Relaxed structures from a DFT study of an ordered monolayer of the phosphonic acid C8H19O3P (R-PO(OH)2 → RPO3* + H2, R = octyl) on bare TiN(100)

They can include metastable forms, forms that only their symmetry keeps from distorting, and reference structures, such as a clean host or a free molecule. Many lattices were held, and may come from another functional. Learned potentials proposed many of the starting structures, and made any amorphous part.

A slab (16 C, 34 H, 20 N, 6 O, 2 P and 20 Ti atoms), relaxed in rev-vdW-DF2 with the first 20 atoms held:
98
Lattice="0 10.77 0 -4.1423 -0.8285 0 0 0 36" pbc="T T F"
Ti -2.071 -0.414 1
N 0 0 1
N -2.485 1.657 1
Ti -0.414 2.071 1
Ti -2.9 3.728 1
N -0.828 4.142 1
N -3.314 5.799 1
Ti -1.243 6.213 1
Ti -3.728 7.87 1
N -1.657 8.285 1
N -2.071 -0.414 3.112
Ti 0 0 3.112
Ti -2.485 1.657 3.112
N -0.414 2.071 3.112
N -2.9 3.728 3.112
Ti -0.828 4.142 3.112
Ti -3.314 5.799 3.112
N -1.243 6.214 3.112
N -3.728 7.87 3.112
Ti -1.657 8.285 3.112
Ti -2.076 -0.384 5.214
Ti -0.418 2.067 5.245
Ti -2.899 3.728 5.241
Ti -1.236 6.186 5.209
Ti -3.723 7.873 5.179
N -1.652 8.287 5.223
N 0 0.006 5.278
N -2.49 1.66 5.284
N -0.828 4.137 5.28
N -3.312 5.794 5.274
N -3.722 7.877 7.154
N -2.069 -0.404 7.307
N -0.428 2.02 7.301
N -2.893 3.773 7.298
N -1.241 6.206 7.292
Ti -1.631 8.29 7.302
Ti -2.481 1.627 7.535
Ti -0.845 4.174 7.516
Ti -3.327 5.843 7.526
Ti -4.138 9.89 7.524
O -1.737 8.266 9.242
O -3.472 6.514 9.333
O -2.707 1.783 9.378
O -0.657 4.003 9.35
O -4.001 9.225 9.39
P -3.134 7.979 9.828
P -3.692 2.612 10.35
H -0.653 1.354 10.792
O -3.03 3.689 11.127
C -0.295 2.194 11.41
H -1.212 6.675 11.44
C -3.026 7.873 11.61
H -2.671 5.736 11.701
H -1.177 2.688 11.85
H -2.613 0.362 12.03
C -2.162 6.663 12.008
H -4.046 7.8 12.029
H -2.597 8.833 11.951
C -3.467 0.89 12.496
H -0.468 -0.051 13.004
H -3.042 1.767 13.015
H -0.202 5.242 13.263
C -0.001 0.808 13.522
C -1.858 6.617 13.505
H -1.739 4.467 13.653
H -1.259 7.504 13.8
C -1.105 5.343 13.895
H -0.834 1.359 13.997
H -2.802 6.683 14.083
H -2.342 9.711 14.122
C -3.188 -0.531 14.6
H -2.743 0.333 15.128
H -0.168 9.284 15.075
H -3.197 3.116 15.169
C -0.716 5.314 15.372
H -0.588 3.161 15.575
H -0.085 6.197 15.598
C -3.85 9.307 15.613
C -4.107 3.222 15.793
H -1.626 5.423 15.997
H -0.546 -0.105 16.107
H -2.059 8.238 16.179
C -2.894 8.765 16.676
H -2.026 1.847 17.086
H -4.047 6.995 17.109
H -2.437 9.61 17.225
C -3.712 3.219 17.271
H -3.555 1.058 17.538
H -3.101 4.117 17.482
C -2.944 1.965 17.687
C -3.57 7.82 17.668
H -0.482 4.147 17.89
H -1.806 6.666 18.244
H -0.252 9.183 18.173
H -2.647 1.999 18.747
C -2.625 7.234 18.717
H -2.166 8.027 19.33
H -3.159 6.55 19.396

A slab (16 C, 34 H, 20 N, 6 O, 2 P and 20 Ti atoms), relaxed in rev-vdW-DF2 with the first 20 atoms held:
98
Lattice="0 10.77 0 -4.1423 -0.8285 0 0 0 36" pbc="T T F"
Ti -2.071 -0.414 1
N 0 0 1
N -2.485 1.657 1
Ti -0.414 2.071 1
Ti -2.9 3.728 1
N -0.828 4.142 1
N -3.314 5.799 1
Ti -1.243 6.213 1
Ti -3.728 7.87 1
N -1.657 8.285 1
N -2.071 -0.414 3.112
Ti 0 0 3.112
Ti -2.485 1.657 3.112
N -0.414 2.071 3.112
N -2.9 3.728 3.112
Ti -0.828 4.142 3.112
Ti -3.314 5.799 3.112
N -1.243 6.214 3.112
N -3.728 7.87 3.112
Ti -1.657 8.285 3.112
N -4.139 -0.828 5.219
Ti -2.069 -0.412 5.239
Ti -0.402 2.026 5.236
Ti -2.902 3.736 5.217
Ti -1.241 6.203 5.215
Ti -3.733 7.917 5.232
N -1.655 8.289 5.247
N -2.482 1.654 5.254
N -0.828 4.133 5.272
N -3.316 5.806 5.271
N -0.409 2.028 7.244
N -3.738 7.91 7.237
N -2.908 3.765 7.275
N -1.235 6.176 7.272
Ti -1.642 8.317 7.348
N -2.065 -0.412 7.43
Ti -2.463 1.634 7.361
Ti -0.846 4.158 7.453
Ti -3.322 5.779 7.453
Ti -0.028 -0.003 8.08
O -2.62 1.921 9.281
O -1.674 7.997 9.255
O -0.744 3.785 9.375
O -3.361 6.16 9.38
O -0.285 1.142 9.717
O -3.965 8.766 9.703
P -4.007 1.786 9.931
P -2.996 7.581 9.919
H -2.677 3.811 11.636
C -3.874 1.996 11.713
C -2.719 7.481 11.693
H -1.599 9.341 11.657
H -1.88 6.775 11.84
H -3.091 1.276 12.017
H -0.241 4.914 11.979
H -3.29 9.516 12.12
H -0.678 2.464 12.156
C -3.538 3.408 12.202
H -3.609 7.037 12.173
C -2.402 8.873 12.259
H -0.999 -0.004 13.677
C -3.237 3.397 13.704
C -2.001 8.847 13.732
H -2.119 5.252 13.767
H -2.368 2.735 13.892
H -1.087 8.233 13.861
H -2.685 0.07 14.213
H -4.088 2.932 14.242
H -3.834 5.428 14.162
C -2.954 4.771 14.311
H -2.789 8.344 14.326
C -1.754 10.245 14.3
H -0.382 1.432 15.732
C -2.615 4.702 15.801
H -0.348 9.672 15.841
C -1.297 10.237 15.759
H -1.719 4.065 15.94
H -1.561 6.591 15.89
H -2.061 1.421 16.285
H -3.438 4.189 16.339
H -3.272 6.697 16.324
C -1.107 0.864 16.35
C -2.367 6.067 16.441
H -2.035 9.68 16.368
C -0.627 0.848 17.803
H -3.889 2.016 17.799
H -3.808 -0.526 17.86
C -1.994 5.99 17.923
H -1.077 5.381 18.034
H -0.978 7.919 18.032
H -1.343 0.268 18.416
C -0.46 2.248 18.393
H -1.42 2.792 18.399
H -2.788 5.449 18.471
H -2.693 7.976 18.497
C -1.776 7.366 18.554
H -0.086 2.214 19.428
H -1.492 7.287 19.615

A slab (16 C, 34 H, 20 N, 6 O, 2 P and 20 Ti atoms), relaxed in rev-vdW-DF2 with the first 20 atoms held:
98
Lattice="5.7992 3.3138 0 -3.3138 5.7992 0 0 0 36" pbc="T T F"
N 0 0 1
Ti -0.414 2.071 1
N 1.657 2.485 1
Ti 3.728 2.9 1
N -0.828 4.142 1
Ti 1.243 4.556 1
N 3.314 4.971 1
Ti -1.243 6.213 1
N 0.828 6.628 1
Ti 2.9 7.042 1
Ti 0 0 3.112
N -0.414 2.071 3.112
Ti 1.657 2.485 3.112
N 3.728 2.9 3.112
Ti -0.828 4.142 3.112
N 1.243 4.557 3.112
Ti 3.314 4.971 3.112
N -1.243 6.213 3.112
Ti 0.828 6.628 3.112
N 2.9 7.042 3.112
Ti -0.436 2.073 5.227
N 1.656 2.476 5.249
Ti 3.744 2.895 5.217
Ti 1.247 4.57 5.205
Ti -1.238 6.196 5.208
Ti 2.898 7.041 5.237
N -0.83 4.138 5.28
N 3.314 4.971 5.279
N -3.31 5.799 5.272
N 0.828 6.632 5.272
N 1.242 4.564 7.16
N -0.449 2.068 7.304
N 3.72 2.903 7.267
N -1.229 6.207 7.314
N 2.93 7.035 7.318
Ti 1.667 2.408 7.356
Ti -0.005 0.017 7.5
Ti -0.769 4.161 7.498
Ti 3.247 4.967 7.519
Ti 0.828 6.682 7.578
O 1.605 2.488 9.295
O -0.094 4.311 9.338
O 2.563 4.802 9.346
O 5.688 3.254 9.358
O 0.973 6.989 9.419
P 1.357 3.91 9.853
P 1.601 8.102 10.38
H -1.932 4.468 11.013
O 3.906 3.003 11.214
H 2.964 6.282 11.241
C 2.921 7.371 11.405
C 1.245 4.017 11.63
H -0.356 2.544 11.841
H 0.63 4.916 11.816
H 2.262 4.186 12.009
H 1.27 1.916 12.164
C 0.614 2.793 12.309
H 0.746 6.864 12.88
C 2.722 7.733 12.889
H 2.49 8.808 12.964
H -2.126 4.261 13.426
C 1.611 6.925 13.566
H 1.963 5.89 13.733
C 0.41 3.102 13.797
H -0.032 4.113 13.877
H 4.424 5.2 13.914
H 1.396 3.17 14.3
C -0.497 2.126 14.547
H 0.025 1.167 14.718
H 3.996 2.713 14.691
H -0.755 6.436 14.841
C 1.116 7.514 14.886
C 0.071 6.623 15.558
H 1.968 7.674 15.577
H -1.455 3.689 15.679
H 0.519 5.631 15.766
C -0.982 2.707 15.877
H 2.988 4.873 15.946
H -0.111 2.921 16.528
H 2.33 2.371 16.646
C 3.822 5.138 16.627
H -2.357 6.068 16.774
H 4.302 4.18 16.905
C -0.514 7.19 16.852
C -1.54 6.257 17.497
H 2.773 6.76 17.595
H 0.305 7.39 17.572
H -1.068 5.275 17.684
H 1.391 4.661 17.947
C 3.248 5.803 17.88
H 0.692 1.969 18.644
C 2.233 4.925 18.611
H 4.075 6.066 18.566
C 1.189 0.998 18.801
H 2.692 3.981 18.949
H 0.445 0.305 19.227
H 1.814 5.433 19.494
H 1.979 1.148 19.556

A slab (8 C, 17 H, 12 N, 3 O, 1 P and 12 Ti atoms), relaxed in rev-vdW-DF2 with the first 12 atoms held:
53
Lattice="-3.3138 5.7992 0 -4.1423 -0.8285 0 0 0 36" pbc="T T F"
Ti -2.071 -0.414 1
N 0 0 1
Ti -4.557 1.243 1
N -2.485 1.657 1
N -4.971 3.314 1
Ti -2.9 3.728 1
N -2.071 -0.414 3.112
Ti 0 0 3.112
N -4.557 1.243 3.112
Ti -2.485 1.657 3.112
Ti -4.971 3.314 3.112
N -2.9 3.728 3.112
Ti -4.553 1.248 5.2
N -2.482 1.657 5.229
Ti -2.905 3.751 5.237
Ti -5.381 5.359 5.24
N 0 0.001 5.29
N -4.971 3.315 5.29
N -4.555 1.251 7.182
Ti -2.469 1.664 7.314
N -2.907 3.754 7.349
N -5.381 5.352 7.338
Ti -0.015 0.02 7.505
Ti -4.973 3.28 7.53
O -2.581 1.627 9.27
O -4.316 -0.133 9.362
O -4.848 2.596 9.421
P -3.989 1.341 9.822
H -2.102 0.019 11.441
C -3.895 1.228 11.619
H -6.891 4.891 11.66
C -3.053 0.001 12.005
H -4.917 1.172 12.032
H -3.446 2.173 11.978
H -4.321 4.438 13.226
H -5.824 3.535 13.424
C -2.756 -0.12 13.499
C -5.266 4.414 13.804
H -2.199 0.771 13.852
H -3.703 -0.134 14.073
H -3.222 2.943 14.986
H -4.742 2.06 15.167
C -4.952 4.21 15.284
C -4.171 2.926 15.559
H -4.378 5.078 15.665
H -5.897 4.195 15.862
H -2.132 1.405 16.742
H -3.662 0.528 16.952
C -3.862 2.699 17.039
C -3.087 1.407 17.292
H -3.287 3.562 17.425
H -4.81 2.685 17.609
H -2.86 1.265 18.36

A slab (8 C, 17 H, 12 N, 3 O, 1 P and 12 Ti atoms), relaxed in rev-vdW-DF2 with the first 12 atoms held:
53
Lattice="-3.3138 5.7992 0 -4.1423 -0.8285 0 0 0 36" pbc="T T F"
Ti -2.071 -0.414 1
N 0 0 1
Ti -4.557 1.243 1
N -2.485 1.657 1
N -4.971 3.314 1
Ti -2.9 3.728 1
N -2.071 -0.414 3.112
Ti 0 0 3.112
N -4.557 1.243 3.112
Ti -2.485 1.657 3.112
Ti -4.971 3.314 3.112
N -2.9 3.728 3.112
Ti -2.078 -0.385 5.227
Ti -4.551 1.212 5.227
Ti -2.898 3.729 5.237
N -2.486 1.665 5.269
N -4.971 3.313 5.25
N -3.314 5.791 5.271
Ti -4.971 3.313 7.238
N -4.546 1.261 7.294
N -5.397 5.366 7.295
N -2.9 3.73 7.351
Ti -2.489 1.667 7.545
Ti -3.311 5.791 7.55
O -0.203 0.134 9.379
O -2.286 1.531 9.365
P -1.159 0.992 10.371
H -5.7 4.8 10.764
O -4.614 1.275 11.069
C -1.876 -0.275 11.422
H -3.387 4.337 11.641
H -2.658 0.223 12.021
C -4.148 4.807 12.29
H -5.369 3.046 12.499
H -3.62 5.539 12.927
H -3.02 2.494 13.198
C -4.79 3.718 13.153
H -4.925 1.07 13.946
C -3.765 2.882 13.917
H -5.507 4.18 13.859
H -3.206 3.524 14.625
H -2.599 0.497 14.742
C -4.388 1.709 14.672
C -3.372 0.866 15.442
H -5.155 2.084 15.375
H -3.697 5.67 15.441
C -3.999 -0.32 16.175
H -2.838 1.507 16.169
H -5.527 4.226 16.299
H -0.639 0.88 16.861
C -6.313 4.628 16.958
H -2.668 4.602 17.445
H -5.813 5.22 17.743

A slab (8 C, 17 H, 12 N, 3 O, 1 P and 12 Ti atoms), relaxed in rev-vdW-DF2 with the first 12 atoms held:
53
Lattice="-3.3138 5.7992 0 -4.1423 -0.8285 0 0 0 36" pbc="T T F"
Ti -2.071 -0.414 1
N 0 0 1
Ti -4.557 1.243 1
N -2.485 1.657 1
N -4.971 3.314 1
Ti -2.9 3.728 1
N -2.071 -0.414 3.112
Ti 0 0 3.112
N -4.557 1.243 3.112
Ti -2.485 1.657 3.112
Ti -4.971 3.314 3.112
N -2.9 3.728 3.112
Ti -4.56 1.242 5.201
N -2.489 1.656 5.231
Ti -2.904 3.753 5.238
Ti -5.38 5.361 5.239
N 0 0 5.29
N -4.971 3.314 5.289
N -4.56 1.24 7.184
Ti -2.503 1.653 7.314
N -2.903 3.758 7.342
N -5.377 5.356 7.344
Ti -4.141 -0.801 7.516
Ti -4.957 3.289 7.518
O -2.387 1.678 9.27
O -4.26 -0.119 9.399
O -4.803 2.618 9.383
P -5.118 1.134 9.819
H -2.193 0.155 11.537
C -5.189 1.182 11.611
H -1.723 2.862 11.807
H -4.199 1.471 11.997
H -3.176 5.208 12.028
C -1.576 0.717 12.261
C -3.813 5.6 12.843
H -5 3.799 12.97
H -2.256 1.005 13.083
H -3.983 -0.434 13.503
C -4.417 4.447 13.648
H -2.642 3.207 13.71
C -3.392 3.611 14.414
H -5.146 4.86 14.373
H -4.549 1.784 14.522
H -2.829 4.268 15.102
C -4.006 2.459 15.211
H -2.196 1.287 15.316
H -4.771 2.861 15.903
C -2.979 1.651 16.005
H -4.083 -0.233 16.077
H -2.462 2.322 16.715
C -3.571 0.463 16.763
H -2.788 -0.103 17.293
H -4.312 0.792 17.511

A slab (16 C, 34 H, 28 N, 6 O, 2 P and 28 Ti atoms), relaxed in rev-vdW-DF2 with the first 28 atoms held:
114
Lattice="-5.7992 7.4561 0 -5.7992 -3.3138 0 0 0 36" pbc="T T F"
Ti -6.214 -1.243 1
N -4.142 -0.829 1
Ti -2.071 -0.414 1
N 0 0 1
N -6.628 0.828 1
Ti -4.557 1.243 1
N -2.485 1.657 1
N -9.113 2.485 1
Ti -7.042 2.9 1
N -4.971 3.314 1
Ti -2.9 3.728 1
Ti -9.527 4.556 1
N -7.456 4.971 1
Ti -5.385 5.385 1
N -6.214 -1.243 3.112
Ti -4.142 -0.829 3.112
N -2.071 -0.414 3.112
Ti 0 0 3.112
Ti -6.628 0.828 3.112
N -4.557 1.243 3.112
Ti -2.485 1.657 3.112
Ti -9.113 2.485 3.112
N -7.042 2.9 3.112
Ti -4.971 3.314 3.112
N -2.9 3.728 3.112
N -9.527 4.557 3.112
Ti -7.456 4.971 3.112
N -5.385 5.385 3.112
Ti -2.089 -0.383 5.218
Ti -4.555 1.242 5.219
Ti -7.044 2.865 5.225
Ti -9.56 4.561 5.184
N -7.455 4.972 5.232
Ti -5.354 5.39 5.209
Ti -6.217 -1.229 5.251
N -4.147 -0.83 5.279
N -0.021 0.003 5.255
Ti -8.682 0.406 5.25
N -6.624 0.823 5.291
N -2.486 1.663 5.294
N -9.102 2.484 5.275
N -4.966 3.323 5.256
N -4.548 1.234 7.182
N -9.541 4.556 7.158
Ti -7.449 4.971 7.204
N -2.086 -0.428 7.347
N -7.029 2.91 7.32
N -5.387 5.39 7.322
N -6.234 -1.25 7.355
Ti -0.071 -0.024 7.387
N -8.664 0.446 7.364
Ti -4.994 3.412 7.38
Ti -4.098 -0.929 7.514
Ti -6.559 0.815 7.498
Ti -2.552 1.633 7.505
Ti -9.074 2.536 7.457
O -9.075 3.236 9.341
O -4.978 3.257 9.346
O -3.829 -1.622 9.387
O -5.842 0.874 9.398
O -3.228 1.434 9.413
O -11.466 4.097 9.384
P -10.017 4.385 9.85
P -4.679 1.822 9.861
H -7.661 4.593 11.237
C -9.79 4.358 11.633
C -4.758 1.844 11.655
H -1.863 2.248 11.674
H -2.648 -1.411 11.849
H -3.804 3.798 11.779
H -5.82 2.063 11.867
H -9.864 3.301 11.943
H -4.565 0.816 12.005
C -8.408 4.947 11.973
H -4.808 -2.545 12.123
C -3.84 2.856 12.358
C -2.42 2.348 12.624
H -5.869 5.113 12.905
H -5.482 -0.763 13.122
H -7.336 0.944 13.136
H -2.478 1.33 13.058
H -4.303 3.108 13.33
H -7.75 3.495 13.434
C -7.909 4.59 13.372
C -7.466 -0.055 13.595
C -6.607 5.317 13.705
H -6.783 6.411 13.677
C -6.105 -0.602 14.022
H -8.679 4.828 14.128
H -3.383 -0.34 14.417
H -6.241 -1.603 14.479
H -8.088 0.107 14.498
H -9.776 2.129 14.512
H -5.272 1.321 14.566
C -5.357 0.305 15
H -5.853 3.836 15.089
C -6.007 4.933 15.056
C -4.68 5.635 15.345
C -3.96 -0.208 15.351
H -10.638 3.418 15.359
H -4.046 -1.215 15.801
H -5.954 0.42 15.926
H -3.072 1.719 15.854
H -6.73 5.159 15.864
H -7.777 2.375 16.109
C -3.193 0.716 16.296
H -2.186 0.324 16.517
H -3.882 4.1 16.638
C -9.83 1.883 16.658
C -8.495 2.578 16.921
H -8.623 3.672 16.978
H -3.725 0.838 17.254
H -4.728 5.392 17.494
H -8.037 2.244 17.866

A slab (16 C, 34 H, 28 N, 6 O, 2 P and 28 Ti atoms), relaxed in rev-vdW-DF2 with the first 28 atoms held:
114
Lattice="-5.7992 7.4561 0 -5.7992 -3.3138 0 0 0 36" pbc="T T F"
Ti -6.214 -1.243 1
N -4.142 -0.829 1
Ti -2.071 -0.414 1
N 0 0 1
N -6.628 0.828 1
Ti -4.557 1.243 1
N -2.485 1.657 1
N -9.113 2.485 1
Ti -7.042 2.9 1
N -4.971 3.314 1
Ti -2.9 3.728 1
Ti -9.527 4.556 1
N -7.456 4.971 1
Ti -5.385 5.385 1
N -6.214 -1.243 3.112
Ti -4.142 -0.829 3.112
N -2.071 -0.414 3.112
Ti 0 0 3.112
Ti -6.628 0.828 3.112
N -4.557 1.243 3.112
Ti -2.485 1.657 3.112
Ti -9.113 2.485 3.112
N -7.042 2.9 3.112
Ti -4.971 3.314 3.112
N -2.9 3.728 3.112
N -9.527 4.557 3.112
Ti -7.456 4.971 3.112
N -5.385 5.385 3.112
Ti -6.247 -1.244 5.21
N -4.145 -0.829 5.233
Ti -2.041 -0.415 5.184
Ti -4.554 1.278 5.229
Ti -7.043 2.898 5.219
N -11.58 4.14 5.248
Ti -9.509 4.528 5.214
Ti -5.383 5.369 5.247
N -6.632 0.82 5.259
N -2.496 1.659 5.279
N -9.113 2.479 5.291
N -4.975 3.318 5.292
Ti -2.916 3.734 5.252
N -7.452 4.973 5.279
Ti -4.151 -0.828 7.204
N -2.06 -0.41 7.164
N -7.049 2.908 7.181
N -6.212 -1.246 7.326
N -4.567 1.232 7.331
N -9.514 4.572 7.336
N -5.366 5.391 7.348
Ti -6.606 0.733 7.387
N -2.935 3.697 7.366
Ti -11.529 4.164 7.371
Ti -2.52 1.603 7.473
Ti -9.053 2.51 7.497
Ti -5.042 3.327 7.499
Ti -7.504 5.07 7.509
O -0.107 0.012 9.352
O -6.63 0.908 9.354
O -2.48 0.912 9.381
O -8.394 2.723 9.388
O -5.777 3.286 9.409
O -7.789 5.763 9.394
P -1.549 -0.259 9.852
P -6.946 2.344 9.859
C -1.605 -0.263 11.645
H -4.911 1.668 11.622
H -6.678 -1.514 11.669
C -7.002 2.313 11.652
H -10.402 4.557 11.794
H -2.68 -0.254 11.894
H -7.692 1.484 11.886
H -7.497 3.242 11.986
H -4.897 4.151 12.041
H -7.001 6.223 11.98
C -0.86 0.904 12.318
C -5.63 2.128 12.326
C -5.218 -2.755 12.703
H -2.951 2.945 12.921
C -5.054 3.435 12.871
H -4.468 -0.75 13.04
H -1.407 1.179 13.237
H -5.737 1.418 13.163
H -11.016 3.731 13.238
H -5.8 3.894 13.549
H -8.35 5.092 13.467
C -4.605 -1.689 13.611
C -3.751 3.213 13.637
H -8.966 1.977 13.828
H -3.868 2.333 14.301
C -9.082 5.355 14.254
H -5.325 -1.446 14.416
C -9.107 1.095 14.48
H -2.629 -0.065 14.587
H -7.054 0.422 14.568
H -9.237 4.432 14.845
H -6.42 5.924 14.888
C -2.698 -1.013 15.156
H -7.09 2.854 15.195
H -4.116 4.679 15.188
C -7.818 0.826 15.259
C -7.12 6.103 15.724
H -3.402 -0.814 15.988
H -8 0.029 16.006
H -5.178 1.409 16.023
C -7.256 2.066 15.953
H -0.673 0.699 16.086
H -7.178 5.151 16.282
C -0.766 -0.256 16.63
H -8.015 2.47 16.649
C -5.952 1.8 16.704
H -5.569 6.939 17.021
H -5.556 2.718 17.167
H -1.431 -0.082 17.491
H -6.096 1.054 17.504

A slab (16 C, 34 H, 28 N, 6 O, 2 P and 28 Ti atoms), relaxed in rev-vdW-DF2 with the first 28 atoms held:
114
Lattice="-5.7992 7.4561 0 -5.7992 -3.3138 0 0 0 36" pbc="T T F"
Ti -6.214 -1.243 1
N -4.142 -0.829 1
Ti -2.071 -0.414 1
N 0 0 1
N -6.628 0.828 1
Ti -4.557 1.243 1
N -2.485 1.657 1
N -9.113 2.485 1
Ti -7.042 2.9 1
N -4.971 3.314 1
Ti -2.9 3.728 1
Ti -9.527 4.556 1
N -7.456 4.971 1
Ti -5.385 5.385 1
N -6.214 -1.243 3.112
Ti -4.142 -0.829 3.112
N -2.071 -0.414 3.112
Ti 0 0 3.112
Ti -6.628 0.828 3.112
N -4.557 1.243 3.112
Ti -2.485 1.657 3.112
Ti -9.113 2.485 3.112
N -7.042 2.9 3.112
Ti -4.971 3.314 3.112
N -2.9 3.728 3.112
N -9.527 4.557 3.112
Ti -7.456 4.971 3.112
N -5.385 5.385 3.112
Ti -6.222 -1.217 5.193
Ti -2.098 -0.42 5.232
N 0 0 5.232
Ti -8.698 0.417 5.227
Ti -4.539 1.237 5.231
Ti -7.062 2.906 5.234
Ti -9.501 4.56 5.234
Ti -5.373 5.36 5.194
N -4.145 -0.832 5.287
N -6.63 0.844 5.257
N -2.487 1.654 5.281
N -9.112 2.489 5.284
N -4.969 3.3 5.253
N -7.452 4.974 5.287
N -6.221 -1.239 7.166
Ti 0 0 7.205
N -5.374 5.384 7.172
N -2.083 -0.415 7.348
N -8.698 0.417 7.317
N -4.524 1.236 7.342
N -7.077 2.907 7.345
Ti -6.68 0.89 7.385
Ti -4.916 3.256 7.377
N -9.517 4.555 7.355
Ti -4.186 -0.849 7.47
Ti -2.419 1.623 7.503
Ti -9.188 2.52 7.526
Ti -7.416 4.99 7.472
O -4.986 3.427 9.32
O -4.887 -1.155 9.379
O -6.608 0.713 9.352
O -1.704 1.66 9.386
O -9.92 2.487 9.437
O -6.723 5.286 9.375
P -6.318 -0.728 9.847
P -5.297 4.851 9.858
H -6.591 2.907 11.327
H -0.794 0.374 11.406
C -6.315 -0.777 11.644
C -5.401 4.693 11.648
H -7.531 4.325 11.788
H -5.345 -0.362 11.963
H -7.096 -0.071 11.976
C -6.593 3.784 12.001
H -4.444 4.253 11.982
H -5.489 5.692 12.109
C -6.576 -2.19 12.217
H -2.919 1.388 12.315
H -2.635 -1.02 12.683
H -5.749 -2.475 12.889
C -2.1 1.054 12.982
H -7.935 1.67 12.983
C -6.587 3.292 13.447
C -2.416 -0.338 13.528
H -5.673 2.691 13.627
H -8.727 3.082 13.679
H -2.064 1.778 13.821
C -7.823 2.449 13.762
H -1.519 -0.749 14.032
H -4.484 0.081 14.022
H -6.533 4.15 14.147
H -9.846 5.022 14.232
C -3.585 -0.34 14.514
H -3.443 3.57 14.642
C -3.915 -1.725 15.072
C -7.789 1.783 15.137
H -6.907 1.115 15.196
H -6.025 -1.368 15.353
H -3.352 0.345 15.353
C -9.053 0.986 15.453
H -4.126 4.982 15.453
H -8.851 5.352 15.653
H -5.647 6.915 15.667
C -5.17 -1.745 15.946
H -7.637 2.554 15.919
H -4.763 2.111 16.344
C -5.499 -3.135 16.49
H -5.046 -1.033 16.783
H -2.357 2.833 16.763
C -3.192 3.559 16.79
H -0.619 0.184 17.098
C -4.496 2.838 17.129
H -10.479 3.936 17.12
H -5.332 3.552 17.211
H -8.742 0.965 17.592
H -4.426 2.291 18.083
